Relaxed surfaces of CuBe2GaS4 (I-4)

Miller indices refer to the conventional cell with roughly a = 5.1 Å, c = 10.1 Å. A slab's termination, or an adsorbate's site, needn't be the most stable one. Unless it was free, the lattice is the bulk crystal's, which may come from another functional.

A (102) slab (12 Be, 6 Cu, 6 Ga and 24 S atoms), relaxed in r2SCAN+rVV10 with the first 16 atoms held:
48
Lattice="5.0763 0 0 0 14.3016 0 0 0 23.2762" pbc="T T F"
S 1.267 3.614 10.645
Ga 2.538 1.717 10.735
Be 2.538 5.293 10.735
S 1.41 7.072 10.724
Be 2.538 8.868 10.735
Cu 2.538 12.443 10.735
S 1.129 14.22 10.727
S 1.271 10.565 10.843
S 3.805 8.963 12.433
Cu 0 3.491 12.522
S 3.667 5.268 12.514
Ga 0 7.066 12.522
Be 0 10.642 12.522
S 3.948 12.421 12.512
Be 0 14.217 12.522
S 3.809 1.613 12.631
S 1.339 7.299 6.808
S 1.002 3.561 7.056
S 1.345 10.675 7.123
S 1.187 14.106 7.148
Cu 2.165 1.745 7.564
Ga 2.089 5.381 7.608
Be 2.242 8.916 7.582
Be 2.214 12.493 7.639
Cu 0.157 7.063 8.781
Be 0.064 14.265 8.848
S 3.936 1.72 8.918
Be 5.07 3.475 8.88
S 3.822 12.574 8.882
S 3.718 8.823 8.965
Ga 5.056 10.687 8.95
S 3.829 5.253 9.051
S 1.28 14.299 14.235
S 1.469 3.483 14.272
Be 2.509 5.322 14.318
S 1.162 10.574 14.281
Be 2.575 1.63 14.365
S 1.28 7.018 14.399
Ga 2.567 12.404 14.381
Cu 2.694 8.851 14.465
Ga 4.725 3.496 15.54
Be 4.758 7.146 15.673
Be 4.719 10.526 15.698
Cu 4.718 14.116 15.718
S 3.711 5.414 16.059
S 3.643 1.701 16.167
S 3.736 12.212 16.285
S 3.96 8.803 16.359

A (110) slab (12 Be, 6 Cu, 6 Ga and 24 S atoms), relaxed in r2SCAN+rVV10:
48
Lattice="7.179 0 0 0 10.0728 0 0 0 24.9085" pbc="T T F"
S 0.018 4.061 6.839
S 3.795 8.948 6.908
Be 4.485 7.459 7.788
Ga 0.204 2.333 8.024
Be 0.085 5.081 8.631
S 1.672 6.377 8.63
Be 3.682 9.879 8.651
S 5.269 1.317 8.762
S 1.984 1.238 8.956
S 5.51 6.279 8.955
Cu 7.17 0.242 9.25
Cu 3.52 5.333 9.177
S 0.11 3.747 10.462
S 3.688 8.806 10.528
Ga 1.81 7.468 10.565
Be 1.811 2.445 10.693
Ga 5.376 2.484 10.707
S 3.479 3.746 10.747
Be 5.357 7.508 10.657
S 7.077 8.741 10.797
S 5.283 6.228 12.331
S 1.696 1.21 12.392
Cu 0.007 4.989 12.448
Be 3.574 4.992 12.443
S 1.894 6.246 12.517
Be 0.016 10.028 12.466
Cu 3.583 10.025 12.46
S 5.486 1.192 12.578
S 3.691 3.705 14.112
Be 1.779 7.482 14.216
Ga 5.393 7.521 14.201
S 0.11 8.782 14.161
Ga 1.779 2.431 14.344
Be 5.412 2.472 14.251
S 7.08 3.77 14.381
S 3.479 8.784 14.446
Cu 0.07 0.297 15.731
Cu 3.598 5.279 15.659
S 5.258 1.242 15.954
S 1.605 6.275 15.952
S 5.5 6.354 16.147
Be 3.504 0.045 16.277
S 1.918 1.34 16.278
Be 7.086 4.843 16.258
Ga 3.386 7.37 16.884
Be 6.283 2.422 17.12
S 6.973 3.911 18.001
S 3.571 9.098 18.07

A (001) slab (12 Be, 6 Cu, 6 Ga and 24 S atoms), relaxed in r2SCAN+rVV10 with the first 20 atoms held:
48
Lattice="7.179 0 0 0 7.179 0 0 0 29.2492" pbc="T T F"
Be 0 0 12.106
Cu 3.589 0 12.106
Cu 0 3.589 12.106
Be 3.589 3.589 12.106
S 5.482 0.101 13.352
S 5.286 3.489 13.352
S 1.893 3.69 13.352
S 1.697 7.078 13.352
Ga 1.795 1.795 14.625
Be 5.384 1.795 14.625
Be 1.795 5.384 14.625
Ga 5.384 5.384 14.625
S 3.69 1.697 15.897
S 7.078 1.893 15.897
S 0.101 5.286 15.897
S 3.489 5.482 15.897
Cu 0 0 17.143
Be 3.589 0 17.143
Be 0 3.589 17.143
Cu 3.589 3.589 17.143
Cu 0 0 7.379
Be 3.589 0 7.681
S 1.746 3.345 8.191
S 5.433 3.834 8.191
S 5.33 0.029 8.358
S 1.849 7.15 8.358
Be 1.811 1.939 9.612
Ga 5.402 2.155 9.58
Ga 1.777 5.024 9.58
Be 5.368 5.24 9.612
S 0.1 1.702 10.843
S 7.079 5.477 10.843
S 3.517 1.882 10.872
S 3.662 5.297 10.872
S 1.888 0.124 18.368
S 1.709 3.517 18.407
S 5.47 3.662 18.407
S 5.291 7.055 18.368
Ga 5.511 1.728 19.682
Be 1.765 1.781 19.675
Be 5.414 5.398 19.675
Ga 1.668 5.451 19.682
S 0.162 1.529 21.013
S 3.547 1.715 20.979
S 3.632 5.464 20.979
S 7.017 5.65 21.013
Be 3.589 3.589 21.147
Cu 0 3.589 21.322

A (102) slab (18 Be, 9 Cu, 9 Ga and 36 S atoms), relaxed in r2SCAN+rVV10 with the first 24 atoms held:
72
Lattice="5.0763 0 0 0 14.3016 0 0 0 28.6391" pbc="T T F"
S 3.805 8.963 12.433
Cu 0 3.491 12.522
S 3.667 5.268 12.514
Ga 0 7.066 12.522
Be 0 10.642 12.522
S 3.948 12.421 12.512
Be 0 14.217 12.522
S 3.809 1.613 12.631
S 1.267 0.01 14.221
Be 2.538 1.689 14.31
S 1.41 3.469 14.299
Be 2.538 5.264 14.31
Cu 2.538 8.84 14.31
S 1.129 10.617 14.302
Ga 2.538 12.415 14.31
S 1.271 6.962 14.419
S 3.805 5.359 16.008
S 3.667 1.664 16.089
Ga 0 3.463 16.098
Be 0 7.038 16.098
S 3.948 8.817 16.087
Be 0 10.613 16.098
Cu 0 14.189 16.098
S 3.809 12.311 16.206
S 1.339 7.288 6.805
S 0.996 3.557 7.046
S 1.334 10.666 7.126
S 1.176 14.095 7.143
Cu 2.153 1.737 7.555
Ga 2.088 5.369 7.61
Be 2.231 8.903 7.589
Be 2.201 12.484 7.641
Cu 0.15 7.061 8.773
Be 0.046 14.261 8.837
S 3.931 1.716 8.902
Be 5.075 3.473 8.879
Ga 5.036 10.678 8.944
S 3.802 12.568 8.895
S 3.83 5.248 9.049
S 3.708 8.815 8.972
S 1.266 3.618 10.635
Ga 2.541 1.704 10.719
S 1.408 7.064 10.71
S 1.102 14.231 10.721
Be 2.554 5.284 10.752
Be 2.54 8.853 10.761
S 1.263 10.548 10.834
Cu 2.508 12.45 10.752
S 1.248 10.723 17.813
Be 2.545 1.635 17.892
Cu 2.52 5.243 17.916
S 1.122 7.041 17.885
Ga 2.528 8.854 17.851
Be 2.553 12.394 17.885
S 1.401 14.158 17.884
S 1.265 3.347 17.998
S 3.815 1.742 19.599
S 4.005 5.236 19.638
Be 0.028 3.379 19.731
Be 5.032 7.089 19.681
S 3.695 12.325 19.654
S 3.795 8.774 19.753
Cu 0.14 10.597 19.847
Ga 0.026 14.148 19.759
Ga 2.172 5.256 20.894
Be 2.206 8.899 21.032
Cu 2.175 1.567 21.082
Be 2.174 12.276 21.071
S 1.157 7.169 21.423
S 1.101 3.454 21.526
S 1.414 10.554 21.733
S 1.197 13.966 21.661
